Relaxed surfaces of LiYZn2S4 (P-3m1)

Miller indices refer to the conventional cell with roughly a = 3.9 Å, c = 12.5 Å. A slab's termination, or an adsorbate's site, needn't be the most stable one. Unless it was free, the lattice is the bulk crystal's, which may come from another functional.

A (0001) slab (1 Li, 4 S, 1 Y and 2 Zn atoms), relaxed in r2SCAN+rVV10 with the first 3 atoms held:
8
Lattice="3.8366 0 0 -1.9183 3.3226 0 0 0 26.2782" pbc="T T F"
S 1.918 1.108 12.416
Y 0 0 13.943
S 0 2.215 15.47
Li 0 0 8.074
S 0 2.215 9.121
Zn 1.918 1.108 10.229
Zn 0 2.215 18.033
S 1.918 1.108 18.576

A (01-12) slab (4 Li, 16 S, 4 Y and 8 Zn atoms), relaxed in r2SCAN+rVV10:
32
Lattice="3.8366 0 0 0 14.2326 0 0 0 25.7368" pbc="T T F"
S 1.918 3.586 7.84
S 0 10.677 8.322
Zn 1.918 9.46 8.373
Y 0 5.212 8.453
S 1.918 7.211 8.554
S 0 0.432 8.94
Li 1.918 13.163 8.859
Zn 1.918 1.741 9.25
Zn 0 11.039 10.656
S 0 5.196 11.083
S 1.918 12.222 11.196
Y 1.918 7.066 11.348
Li 0 0.145 11.381
S 1.918 1.991 11.676
S 0 8.928 11.674
Zn 0 3.163 12.249
Zn 1.918 12.621 13.488
S 1.918 6.856 14.062
S 0 13.792 14.061
Li 1.918 1.407 14.356
Y 0 8.718 14.388
S 0 3.562 14.541
S 1.918 10.588 14.654
Zn 1.918 4.744 15.081
Zn 0 14.043 16.487
S 1.918 1.119 16.797
Li 0 2.621 16.878
S 0 8.573 17.183
Y 1.918 10.572 17.284
S 1.918 5.107 17.415
Zn 0 6.324 17.364
S 0 12.198 17.897

A (01-14) slab (5 Li, 20 S, 5 Y and 10 Zn atoms), relaxed in r2SCAN+rVV10:
40
Lattice="3.8366 0 0 0 18.3041 0 0 0 25.2503" pbc="T T F"
S 1.918 10.599 7.545
S 1.918 2.122 7.773
S 1.918 6.919 7.973
Y 0 8.787 8.024
Li 0 0.415 8.329
Zn 0 3.21 8.285
S 1.918 16.606 8.624
Zn 0 15.433 8.986
S 0 13.419 9.927
Zn 1.918 5.876 9.959
Y 1.918 11.468 10.011
S 0 4.454 10.155
Li 1.918 2.621 10.517
S 0 9.653 10.552
Zn 1.918 17.521 10.847
S 0 0.562 10.864
S 1.918 6.772 12.145
Zn 0 8.105 12.254
S 1.918 15.874 12.458
Li 0 4.825 12.625
Y 0 13.977 12.625
S 1.918 12.08 12.792
Zn 0 1.544 12.996
S 1.918 2.878 13.106
S 0 9.087 14.386
Zn 1.918 10.433 14.403
Li 1.918 7.028 14.734
S 0 18.301 14.698
S 0 5.196 15.095
Y 1.918 16.486 15.239
Zn 1.918 3.774 15.292
S 0 14.535 15.323
Zn 0 12.521 16.264
S 1.918 11.348 16.627
Li 0 9.235 16.922
Zn 0 6.44 16.965
Y 0 0.862 17.226
S 1.918 2.73 17.278
S 1.918 7.528 17.477
S 1.918 17.355 17.706
